Relaxed structures: C2/m Ga2O3(100) on P3121 Te(10-10)

3 cells of Ga2O3(100) on 2 of Te(10-10), with [001] along [0001]; the film is strained by +2.5% and −2.0% in the plane and −0.3% along its normal. The learned potential PET-MAD placed the film on the substrate, for up to three pairs of terminations. DFT then relaxed up to 6 Å on each side of the interface, with the rest of the substrate held and the rest of the film rigid, and the same atoms of each slab alone.

The interface (48 Ga, 72 O and 36 Te atoms), relaxed in r2SCAN+rVV10:
156
Lattice="0 5.9503 0 -8.9331 0 0 0 0 60.48" pbc="T T F"
Te -6.184 5.838 7.276
Te -1.718 5.838 7.276
Te -7.864 1.902 8.189
Te -3.398 1.902 8.189
Te -6.116 3.876 9.301
Te -1.65 3.876 9.301
Te -8.361 5.936 11.197
Te -3.894 5.936 11.197
Te -5.651 1.983 12.21
Te -1.185 1.983 12.21
Te -8.341 3.967 13.236
Te -3.874 3.967 13.236
Te -6.107 0 15.052
Te -1.641 0 15.052
Te -7.885 1.983 16.078
Te -3.418 1.983 16.078
Te -6.107 3.967 17.104
Te -1.641 3.967 17.104
Te -8.341 0 18.92
Te -3.874 0 18.92
Te -5.651 1.983 19.946
Te -1.185 1.983 19.946
Te -8.341 3.967 20.972
Te -3.874 3.967 20.972
Te -6.107 0 22.788
Te -1.641 0 22.788
Te -7.885 1.983 23.814
Te -3.418 1.983 23.814
Te -6.127 3.973 24.834
Te -1.662 3.972 24.835
Te -8.387 0.023 26.714
Te -3.918 0.042 26.699
Te -5.674 2.012 27.795
Te -1.24 1.996 27.786
Te -8.448 4.02 28.695
Te -3.967 4.041 28.699
O -6.274 0.07 31.387
O -3.284 0.076 31.386
O -0.309 0.085 31.411
O -6.271 2.628 31.416
O -3.29 2.631 31.413
O -0.306 2.635 31.429
Ga -7.752 1.346 31.679
Ga -4.785 1.34 31.653
Ga -1.797 1.35 31.655
Ga -6.267 4.331 32.218
Ga -3.291 4.337 32.228
Ga -0.309 4.342 32.231
O -7.752 4.347 33.31
O -4.78 4.346 33.306
O -1.802 4.346 33.308
O -4.779 1.327 33.545
O -1.801 1.333 33.548
O -7.754 1.33 33.562
Ga -6.262 1.366 34.604
Ga -3.29 1.366 34.594
Ga -0.315 1.366 34.601
Ga -7.755 4.248 35.253
Ga -4.778 4.25 35.253
Ga -1.801 4.249 35.254
O -6.264 3.017 35.398
O -3.29 3.016 35.394
O -0.312 3.018 35.397
O -6.265 5.652 35.446
O -3.289 5.653 35.444
O -0.313 5.652 35.445
O -7.755 1.166 37.34
O -4.778 1.166 37.34
O -1.8 1.166 37.34
O -7.756 4.45 37.268
O -4.778 4.45 37.268
O -1.8 4.45 37.268
Ga -6.266 5.868 37.438
Ga -3.288 5.868 37.438
Ga -0.311 5.868 37.438
Ga -7.755 2.809 38.194
Ga -4.777 2.809 38.194
Ga -1.799 2.809 38.194
O -6.266 2.859 39.261
O -3.288 2.859 39.261
O -0.31 2.859 39.261
O -6.264 5.745 39.366
O -3.287 5.745 39.366
O -0.309 5.745 39.366
Ga -7.753 5.795 40.431
Ga -4.776 5.795 40.431
Ga -1.798 5.795 40.431
Ga -6.265 2.738 41.189
Ga -3.287 2.738 41.189
Ga -0.309 2.738 41.189
O -7.754 1.488 41.282
O -4.776 1.488 41.282
O -1.798 1.488 41.282
O -7.753 4.157 41.36
O -4.776 4.157 41.36
O -1.798 4.157 41.36
O -6.267 2.956 43.192
O -3.289 2.956 43.192
O -0.311 2.956 43.192
O -6.266 5.623 43.264
O -3.289 5.623 43.264
O -0.311 5.623 43.264
Ga -7.755 4.374 43.362
Ga -4.777 4.374 43.362
Ga -1.8 4.374 43.362
Ga -6.266 1.315 44.118
Ga -3.288 1.315 44.118
Ga -0.311 1.315 44.118
O -7.755 1.365 45.185
O -4.777 1.365 45.185
O -1.799 1.365 45.185
O -7.753 4.251 45.29
O -4.776 4.251 45.29
O -1.798 4.251 45.29
Ga -6.265 4.301 46.355
Ga -3.287 4.301 46.355
Ga -0.309 4.301 46.355
Ga -7.754 1.245 47.113
Ga -4.776 1.245 47.113
Ga -1.798 1.245 47.113
O -6.265 5.945 47.206
O -3.287 5.945 47.206
O -0.309 5.945 47.206
O -6.264 2.663 47.285
O -3.287 2.663 47.285
O -0.309 2.663 47.285
O -7.752 1.45 49.105
O -4.774 1.45 49.105
O -1.797 1.45 49.105
O -7.753 4.088 49.157
O -4.775 4.088 49.157
O -1.797 4.088 49.157
Ga -6.264 2.857 49.314
Ga -3.286 2.857 49.314
Ga -0.309 2.857 49.314
Ga -7.752 5.74 49.957
Ga -4.775 5.74 49.957
Ga -1.797 5.74 49.957
O -6.264 5.776 51.003
O -3.286 5.776 51.003
O -0.308 5.776 51.003
O -6.264 2.758 51.258
O -3.287 2.758 51.258
O -0.309 2.758 51.258
Ga -7.753 2.769 52.346
Ga -4.776 2.769 52.346
Ga -1.798 2.769 52.346
Ga -6.266 5.751 52.895
Ga -3.288 5.751 52.895
Ga -0.31 5.751 52.895
O -7.755 1.076 53.179
O -4.777 1.076 53.179
O -1.799 1.076 53.179
O -7.753 4.47 53.162
O -4.776 4.47 53.162
O -1.798 4.47 53.162

The strained slab of C2/m Ga2O3(100) alone (48 Ga and 72 O atoms), relaxed in r2SCAN+rVV10:
120
Lattice="0 5.9503 0 -8.9331 0 0 0 0 35.84" pbc="T T F"
O -6.266 0.082 7.033
O -3.288 0.082 7.034
O -0.311 0.081 7.033
O -6.266 2.639 7.051
O -3.288 2.639 7.051
O -0.311 2.64 7.051
Ga -7.755 1.358 7.309
Ga -4.778 1.358 7.309
Ga -1.8 1.358 7.309
Ga -6.266 4.34 7.862
Ga -3.288 4.34 7.862
Ga -0.311 4.34 7.862
O -7.755 4.35 8.948
O -4.777 4.35 8.948
O -1.8 4.35 8.948
O -7.755 1.335 9.197
O -4.777 1.335 9.197
O -1.8 1.335 9.197
Ga -6.266 1.369 10.244
Ga -3.289 1.369 10.244
Ga -0.311 1.369 10.244
Ga -7.755 4.252 10.892
Ga -4.777 4.252 10.892
Ga -1.8 4.252 10.892
O -6.266 3.02 11.04
O -3.289 3.02 11.041
O -0.311 3.02 11.041
O -6.266 5.655 11.09
O -3.288 5.655 11.09
O -0.311 5.655 11.09
O -7.755 4.45 12.913
O -4.777 4.45 12.913
O -1.8 4.45 12.913
O -7.755 1.166 12.985
O -4.777 1.166 12.985
O -1.799 1.166 12.985
Ga -6.265 5.868 13.083
Ga -3.288 5.868 13.083
Ga -0.31 5.868 13.083
Ga -7.754 2.81 13.839
Ga -4.777 2.81 13.839
Ga -1.799 2.81 13.839
O -6.265 2.859 14.905
O -3.288 2.859 14.905
O -0.31 2.859 14.905
O -6.264 5.745 15.01
O -3.286 5.745 15.01
O -0.308 5.745 15.01
Ga -7.753 5.795 16.076
Ga -4.775 5.795 16.076
Ga -1.797 5.795 16.076
Ga -6.264 2.739 16.834
Ga -3.286 2.739 16.834
Ga -0.308 2.739 16.834
O -7.753 1.489 16.927
O -4.775 1.489 16.927
O -1.797 1.489 16.927
O -7.753 4.157 17.005
O -4.775 4.157 17.005
O -1.797 4.157 17.005
O -6.266 2.957 18.837
O -3.288 2.957 18.837
O -0.311 2.957 18.837
O -6.266 5.623 18.909
O -3.288 5.623 18.909
O -0.31 5.623 18.909
Ga -7.754 4.375 19.007
Ga -4.777 4.375 19.007
Ga -1.799 4.375 19.007
Ga -6.265 1.316 19.763
Ga -3.288 1.316 19.763
Ga -0.31 1.316 19.763
O -7.754 1.366 20.83
O -4.776 1.366 20.83
O -1.799 1.366 20.83
O -7.753 4.252 20.935
O -4.775 4.252 20.935
O -1.797 4.252 20.935
Ga -6.264 4.302 22
Ga -3.286 4.302 22
Ga -0.308 4.302 22
Ga -7.753 1.245 22.758
Ga -4.775 1.245 22.758
Ga -1.797 1.245 22.758
O -6.264 2.664 22.93
O -3.286 2.664 22.93
O -0.308 2.664 22.93
O -6.264 5.945 22.851
O -3.286 5.945 22.851
O -0.308 5.945 22.851
O -7.751 1.45 24.75
O -4.774 1.45 24.75
O -1.796 1.45 24.75
O -7.752 4.089 24.802
O -4.774 4.089 24.802
O -1.796 4.089 24.802
Ga -6.263 2.858 24.959
Ga -3.286 2.858 24.959
Ga -0.308 2.858 24.959
Ga -7.752 5.74 25.602
Ga -4.774 5.74 25.602
Ga -1.796 5.74 25.602
O -6.263 5.776 26.648
O -3.285 5.776 26.648
O -0.308 5.776 26.648
O -6.264 2.759 26.903
O -3.286 2.759 26.903
O -0.308 2.759 26.903
Ga -7.753 2.769 27.991
Ga -4.775 2.769 27.991
Ga -1.797 2.769 27.991
Ga -6.265 5.752 28.539
Ga -3.287 5.752 28.539
Ga -0.309 5.752 28.539
O -7.754 1.077 28.824
O -4.776 1.077 28.824
O -1.798 1.077 28.824
O -7.753 4.47 28.806
O -4.775 4.47 28.806
O -1.797 4.47 28.806
